Relaxed surfaces of Ti5Sn2 (R-3m)

Miller indices refer to the conventional cell with roughly a = 4.7 Å, c = 19.9 Å. A slab's termination, or an adsorbate's site, needn't be the most stable one. Unless it was free, the lattice is the bulk crystal's, which may come from another functional.

A (0001) slab (8 Sn and 20 Ti atoms, net moment 0.9 μB), relaxed in r2SCAN:
28
Lattice="4.6724 0 0 0 8.0928 0 0 0 28.3772" pbc="T T F"
Ti 0 0.051 7.622
Sn 0 2.742 8.522
Sn 2.336 6.719 8.471
Ti 2.336 1.338 9.421
Ti 0 5.433 9.445
Ti 2.336 4.049 10.023
Ti 0 0.013 10.161
Ti 0 2.707 11.4
Ti 2.336 6.724 11.387
Ti 2.336 1.343 12.263
Ti 0 5.401 12.278
Sn 2.336 4.036 12.931
Sn 0 0.009 12.997
Ti 0 2.698 14.189
Ti 2.336 6.744 14.189
Sn 2.336 1.359 15.446
Sn 0 5.386 15.38
Ti 2.336 4.052 16.114
Ti 0 8.087 16.099
Ti 0 2.688 16.977
Ti 2.336 6.764 16.99
Ti 0 5.383 18.216
Ti 2.336 1.347 18.354
Ti 0 8.055 18.932
Ti 2.336 4.058 18.956
Sn 0 2.654 19.855
Sn 2.336 6.769 19.907
Ti 0 5.344 20.756

A (0001) slab (4 Sn and 10 Ti atoms, net moment 1.7 μB), relaxed in r2SCAN with the first 6 atoms held:
14
Lattice="4.6724 0 0 -2.3362 4.0464 0 0 0 27.1554" pbc="T T F"
Ti 0 2.698 11.429
Ti 2.336 1.349 12.228
Sn 0 0 12.967
Ti 0 2.698 14.189
Sn 2.336 1.349 15.41
Ti 0 0 16.149
Ti 0 0 7.64
Sn 0 2.698 8.5
Ti 2.336 1.349 9.346
Ti 0 0 10.137
Ti 0 2.698 16.935
Ti 2.336 1.349 18.383
Ti 0 0 18.981
Sn 0 2.698 19.746

A (10-17) slab (20 Sn and 50 Ti atoms), relaxed in r2SCAN:
70
Lattice="4.6724 0 0 0 23.3161 0 0 0 24.591" pbc="T T F"
Sn 2.336 1.844 7.102
Sn 0 13.502 7.102
Ti 0 0.138 7.612
Ti 0 6.796 7.56
Sn 0 9.83 7.603
Ti 2.336 11.796 7.612
Ti 2.336 18.454 7.56
Sn 2.336 21.488 7.603
Ti 2.336 8.221 7.669
Ti 0 19.879 7.669
Ti 0 3.112 7.792
Ti 2.336 4.835 7.769
Ti 2.336 14.77 7.792
Ti 0 16.493 7.769
Sn 0 5.045 9.787
Ti 2.336 10.056 9.771
Ti 0 11.608 9.844
Sn 2.336 16.704 9.787
Ti 0 21.714 9.771
Ti 2.336 23.267 9.844
Ti 2.336 3.272 9.865
Ti 2.336 6.571 9.932
Ti 0 14.93 9.865
Ti 0 18.229 9.932
Ti 0 8.176 10.035
Ti 2.336 19.834 10.035
Sn 0 1.469 10.18
Sn 2.336 13.127 10.18
Sn 2.336 8.371 12.083
Sn 0 20.029 12.083
Ti 2.336 1.654 12.155
Ti 0 9.91 12.219
Ti 0 13.312 12.155
Ti 2.336 21.568 12.219
Ti 0 6.554 12.295
Ti 2.336 18.212 12.295
Ti 0 3.199 12.372
Ti 2.336 11.455 12.435
Ti 2.336 14.857 12.372
Ti 0 23.113 12.435
Sn 2.336 4.737 12.508
Sn 0 16.395 12.508
Sn 0 11.639 14.411
Sn 2.336 23.297 14.411
Ti 0 4.933 14.556
Ti 2.336 16.591 14.556
Ti 0 1.5 14.747
Ti 2.336 6.538 14.659
Ti 2.336 9.836 14.726
Ti 2.336 13.158 14.747
Ti 0 18.196 14.659
Ti 0 21.494 14.726
Ti 2.336 3.053 14.82
Sn 0 8.063 14.804
Ti 0 14.711 14.82
Sn 2.336 19.721 14.804
Ti 2.336 8.273 16.822
Ti 0 9.997 16.799
Ti 0 19.931 16.822
Ti 2.336 21.655 16.799
Ti 2.336 4.887 16.922
Ti 0 16.545 16.922
Ti 2.336 1.313 16.979
Sn 0 3.279 16.988
Ti 0 6.312 17.031
Ti 0 12.971 16.979
Sn 2.336 14.937 16.988
Ti 2.336 17.971 17.031
Sn 2.336 11.265 17.489
Sn 0 22.923 17.489

A (1 0 -1 10) slab (24 Sn and 60 Ti atoms), relaxed in r2SCAN:
84
Lattice="4.6724 0 0 0 30.2452 0 0 0 25.6789" pbc="T T F"
Ti 0 30.069 7.588
Sn 2.336 28.392 7.719
Sn 2.336 13.245 7.824
Ti 0 11.64 8.003
Ti 2.336 10.24 8.073
Ti 2.336 25.34 8.108
Ti 0 26.774 8.067
Sn 0 5.354 8.459
Sn 0 20.505 8.481
Ti 0 8.414 8.639
Ti 0 23.561 8.679
Ti 2.336 6.712 8.952
Ti 2.336 21.846 8.998
Ti 2.336 3.776 9.238
Ti 2.336 18.911 9.234
Sn 0 1.914 9.51
Sn 0 17.009 9.506
Ti 2.336 0.287 9.663
Ti 0 13.884 9.657
Ti 2.336 15.407 9.735
Ti 0 28.947 9.823
Ti 2.336 12.03 10.372
Ti 2.336 27.176 10.374
Ti 0 10.432 10.533
Sn 2.336 8.927 10.596
Sn 2.336 24.068 10.634
Ti 0 25.582 10.579
Ti 0 7.163 10.969
Ti 0 22.313 11.031
Ti 0 3.919 11.517
Ti 0 19.042 11.523
Ti 2.336 2.389 11.578
Sn 2.336 5.448 11.589
Ti 2.336 17.516 11.583
Sn 2.336 20.569 11.599
Ti 0 0.599 12.123
Ti 0 15.697 12.087
Ti 2.336 29.249 12.236
Sn 0 12.597 12.279
Ti 2.336 14.1 12.269
Sn 0 27.715 12.394
Ti 2.336 10.837 12.807
Ti 2.336 25.938 12.873
Sn 0 9.06 13.286
Ti 2.336 7.526 13.445
Ti 2.336 22.676 13.409
Sn 0 24.178 13.4
Ti 0 5.931 13.559
Ti 0 21.079 13.591
Sn 2.336 1.082 14.092
Ti 2.336 4.141 14.103
Sn 2.336 16.206 14.079
Ti 2.336 19.259 14.095
Ti 0 2.611 14.167
Ti 0 17.733 14.155
Ti 0 14.463 14.648
Ti 0 29.612 14.712
Sn 2.336 12.708 15.045
Ti 0 11.194 15.101
Ti 0 26.343 15.146
Sn 2.336 27.848 15.085
Ti 2.336 9.599 15.307
Ti 2.336 24.745 15.307
Ti 0 7.829 15.858
Ti 2.336 21.369 15.943
Ti 2.336 6.244 16.018
Ti 0 22.891 16.021
Sn 0 4.616 16.173
Sn 0 19.766 16.172
Ti 2.336 2.754 16.443
Ti 2.336 17.865 16.444
Ti 2.336 14.931 16.68
Ti 2.336 30.063 16.728
Ti 0 13.215 17
Ti 0 28.359 17.042
Sn 0 1.175 17.223
Sn 0 16.271 17.198
Ti 0 10.002 17.613
Ti 2.336 11.437 17.571
Ti 2.336 26.534 17.607
Ti 0 25.134 17.677
Sn 2.336 23.529 17.854
Sn 2.336 8.385 17.962
Ti 0 6.708 18.093

A (11-20) slab (20 Sn and 50 Ti atoms), relaxed in r2SCAN:
70
Lattice="8.0928 0 0 -2.6976 13.6772 0 0 0 24.0448" pbc="T T F"
Sn 2.496 1.253 7.106
Sn 0.201 5.586 7.106
Sn 5.194 8.091 7.106
Sn 2.899 12.425 7.106
Ti 5.283 1.803 7.368
Ti 5.507 5.035 7.368
Ti -0.112 8.642 7.368
Ti 0.112 11.874 7.368
Ti -0.125 2.771 7.496
Ti 2.823 4.068 7.496
Ti 2.572 9.61 7.496
Ti 5.521 10.906 7.496
Ti 0 0 7.574
Ti 2.698 6.839 7.574
Ti 4.046 0 9.541
Ti -1.349 6.839 9.541
Sn 6.719 1.236 9.721
Ti 1.361 1.975 9.684
Ti 4.073 2.741 9.675
Ti 6.717 4.097 9.675
Ti 1.337 4.864 9.684
Sn 4.071 5.603 9.721
Sn 1.324 8.074 9.721
Ti 4.059 8.813 9.684
Ti -1.322 9.58 9.675
Ti 1.322 10.936 9.675
Ti 4.034 11.702 9.684
Sn -1.324 12.442 9.721
Ti 0 0 12.022
Sn 2.715 1.183 12.022
Ti 5.388 1.972 12.022
Ti 0.006 2.782 12.022
Ti 2.692 4.057 12.022
Ti 5.403 4.866 12.022
Sn -0.017 5.655 12.022
Ti 2.698 6.839 12.022
Sn 5.412 8.022 12.022
Ti -0.007 8.811 12.022
Ti 2.703 9.62 12.022
Ti 5.389 10.896 12.022
Ti 0.007 11.705 12.022
Sn 2.68 12.494 12.022
Sn 6.719 1.236 14.324
Sn 4.071 5.603 14.324
Sn 1.324 8.074 14.324
Sn -1.324 12.442 14.324
Ti 1.361 1.975 14.361
Ti 4.073 2.741 14.37
Ti 6.717 4.097 14.37
Ti 1.337 4.864 14.361
Ti 4.059 8.813 14.361
Ti -1.322 9.58 14.37
Ti 1.322 10.936 14.37
Ti 4.034 11.702 14.361
Ti 4.046 0 14.504
Ti -1.349 6.839 14.504
Ti 0 0 16.47
Ti -0.125 2.771 16.549
Ti 2.823 4.068 16.549
Ti 2.698 6.839 16.47
Ti 2.572 9.61 16.549
Ti 5.521 10.906 16.549
Ti 5.283 1.803 16.676
Ti 5.507 5.035 16.676
Ti -0.112 8.642 16.676
Ti 0.112 11.874 16.676
Sn 2.496 1.253 16.939
Sn 0.201 5.586 16.939
Sn 5.194 8.091 16.939
Sn 2.899 12.425 16.939
